Relaxed surfaces of La3Ni3Al (Cmcm)

Miller indices refer to the conventional cell with roughly a = 4.1 Å, b = 10.7 Å, c = 13.8 Å. A slab's termination, or an adsorbate's site, needn't be the most stable one. Unless it was free, the lattice is the bulk crystal's, which may come from another functional.

A (010) slab (6 Al, 18 La and 18 Ni atoms), relaxed in r2SCAN:
42
Lattice="4.0855 0 0 0 13.7591 0 0 0 32.2844" pbc="T T F"
La 0 1.49 8.147
La 0 5.39 8.147
Ni 2.043 3.44 9.053
Ni 2.043 1.052 10.066
Ni 2.043 5.828 10.066
La 0 10.319 10.56
Al 0 6.991 10.809
Al 0 13.647 10.809
La 0 3.44 11.041
Ni 2.043 8.116 11.38
Ni 2.043 12.523 11.38
Ni 2.043 10.319 12.59
La 2.043 1.268 13.141
La 2.043 5.612 13.141
La 0 8.496 13.788
La 0 12.143 13.788
Ni 0 3.44 14.038
Ni 0 1.096 15.33
Ni 0 5.784 15.33
La 2.043 3.44 15.968
Al 2.043 0 16.142
Al 2.043 6.88 16.142
La 2.043 10.319 16.317
Ni 0 7.975 16.954
Ni 0 12.664 16.954
Ni 0 10.319 18.246
La 0 1.616 18.497
La 0 5.263 18.497
La 2.043 8.147 19.143
La 2.043 12.492 19.143
Ni 2.043 3.44 19.694
Ni 2.043 1.236 20.905
Ni 2.043 5.643 20.905
La 0 10.319 21.243
Al 0 0.112 21.476
Al 0 6.768 21.476
La 0 3.44 21.725
Ni 2.043 7.931 22.219
Ni 2.043 12.707 22.219
Ni 2.043 10.319 23.232
La 0 8.369 24.137
La 0 12.269 24.137

A (001) slab (2 Al, 6 La and 6 Ni atoms), relaxed in r2SCAN with the first 5 atoms held:
14
Lattice="4.0855 0 0 2.0427 5.3539 0 0 0 27.4111" pbc="T T F"
La 0 0.001 12.712
Ni 4.085 3.325 12.712
La 2.043 2.386 14.7
Ni 4.085 4.641 14.993
Al 0 0 16.151
La 4.085 3.021 7.731
Ni 2.043 1.01 8.45
Al 4.085 0.022 9.191
Ni 4.085 4.503 10.24
La 2.043 2.456 10.699
Ni 2.043 0.599 17.299
La 4.085 3.106 17.641
Ni 2.043 2.099 19.137
La 4.085 0.239 19.609

A (021) slab (12 Al, 36 La and 36 Ni atoms), relaxed in r2SCAN:
84
Lattice="8.1709 0 0 2.0427 14.7641 0 0 0 30.6085" pbc="T T F"
Al 2.055 14.54 8.117
La 2.049 6.087 8.295
La 6.132 6.058 8.281
La 6.137 11.44 9.145
La 2.052 11.29 9.152
La 1.947 2.347 9.303
La 6.228 2.334 9.303
Ni 3.904 13.753 9.362
Ni 8.364 13.782 9.361
Ni 4.087 4.525 9.692
Ni 8.178 4.551 9.77
Ni 4.094 7.052 10.01
Ni 8.174 7.062 10.009
Al 6.134 8.362 10.348
Al 2.048 8.313 10.448
Ni 4.093 9.59 10.561
Ni 8.174 9.605 10.563
Ni 4.133 12.05 11.011
Ni 8.127 12.075 11.006
La 6.124 14.616 11.069
La 2.047 14.526 11.222
Ni 4.086 2.708 11.494
Ni 8.172 2.727 11.594
La 2.072 5.061 11.675
La 6.109 5.061 11.662
La 6.131 10.772 12.63
Al 2.06 1.968 12.745
Al 6.112 1.968 12.74
La 2.043 10.743 12.676
La 4.101 7.815 13.097
La 8.164 7.817 13.085
Ni 4.088 1.085 13.787
Ni 8.169 1.143 13.826
La 4.121 13.507 14.016
La 8.134 13.504 14.005
La 4.081 4.129 14.588
La 8.179 4.14 14.574
Ni 6.128 6.363 14.694
Ni 2.048 6.38 14.788
Ni 6.128 8.953 15.044
Ni 2.043 8.941 15.05
Al 4.087 10.295 15.308
Al 8.17 10.294 15.3
Ni 2.042 11.648 15.558
Ni 6.129 11.636 15.565
Ni 2.037 14.209 15.82
Ni 6.129 14.225 15.914
La 2.035 1.684 16.035
La 6.132 1.695 16.021
La 4.122 7.085 16.603
La 8.135 7.081 16.593
Ni 2.045 4.681 16.782
Ni 6.125 4.739 16.821
La 4.092 12.772 17.523
La 8.156 12.773 17.511
Al 4.101 3.856 17.869
Al 8.154 3.857 17.863
La 2.042 9.846 17.933
La 6.126 9.816 17.978
La 4.104 0.763 18.947
La 8.142 0.764 18.933
Ni 2.042 3.097 19.014
Ni 6.128 3.116 19.115
La 2.038 6.063 19.387
La 6.132 5.973 19.54
Ni 4.13 8.513 19.602
Ni 8.123 8.539 19.598
Ni 4.082 10.984 20.046
Ni 8.163 10.999 20.048
Al 2.038 12.275 20.161
Al 6.122 12.227 20.26
Ni 4.082 13.527 20.6
Ni 8.162 13.537 20.599
Ni 2.036 1.273 20.838
Ni 6.127 1.299 20.917
Ni 3.892 6.807 21.247
Ni 8.353 6.836 21.247
La 3.985 3.49 21.305
La 8.267 3.478 21.305
La 6.12 9.149 21.463
La 2.034 9.298 21.456
La 2.036 14.502 22.313
La 6.125 14.531 22.327
Al 2.03 6.049 22.492

A (130) slab (8 Al, 24 La and 24 Ni atoms), relaxed in r2SCAN:
56
Lattice="8.1375 0 0 0 13.7591 0 0 0 25.3175" pbc="T T F"
La 7.297 1.201 8.172
La 7.297 5.679 8.172
La 1.686 10.319 8.266
Ni 4.388 1.175 8.448
Ni 4.388 5.704 8.448
La 2.484 3.44 8.48
Al 2.186 0.078 8.591
Al 2.186 6.802 8.591
Ni 7.553 10.319 9.005
Ni 5.317 3.44 9.063
La 5.131 8.402 9.167
La 5.131 12.236 9.167
Ni 0.131 7.963 9.382
Ni 0.131 12.676 9.382
Ni 0.954 1.238 10.351
Ni 0.954 5.642 10.351
Ni 4.013 10.319 10.905
La 4.029 1.427 11.01
La 4.029 5.452 11.01
La 7.201 3.44 11.187
Al 7.133 0.032 11.277
Al 7.133 6.848 11.277
Ni 1.814 3.44 11.388
La 6.968 10.319 11.548
La 1.999 8.388 11.65
La 1.999 12.25 11.65
Ni 5.023 7.996 12.055
Ni 5.023 12.642 12.055
Ni 5.991 1.117 13.263
Ni 5.991 5.763 13.263
La 0.877 1.509 13.668
La 0.877 5.371 13.668
La 4.046 3.44 13.77
Ni 1.062 10.319 13.929
Al 3.881 6.911 14.04
Al 3.881 13.727 14.04
La 3.812 10.319 14.13
La 6.984 8.307 14.308
La 6.984 12.332 14.308
Ni 7 3.44 14.412
Ni 1.922 8.117 14.967
Ni 1.922 12.522 14.967
Ni 2.745 1.084 15.935
Ni 2.745 5.796 15.935
La 5.883 1.523 16.151
La 5.883 5.357 16.151
Ni 3.46 3.44 16.313
Ni 5.697 10.319 16.254
Al 0.69 6.957 16.726
Al 0.69 13.682 16.726
La 0.392 10.319 16.837
Ni 6.625 8.055 16.87
Ni 6.625 12.584 16.87
La 1.19 3.44 17.052
La 3.717 8.08 17.146
La 3.717 12.558 17.146
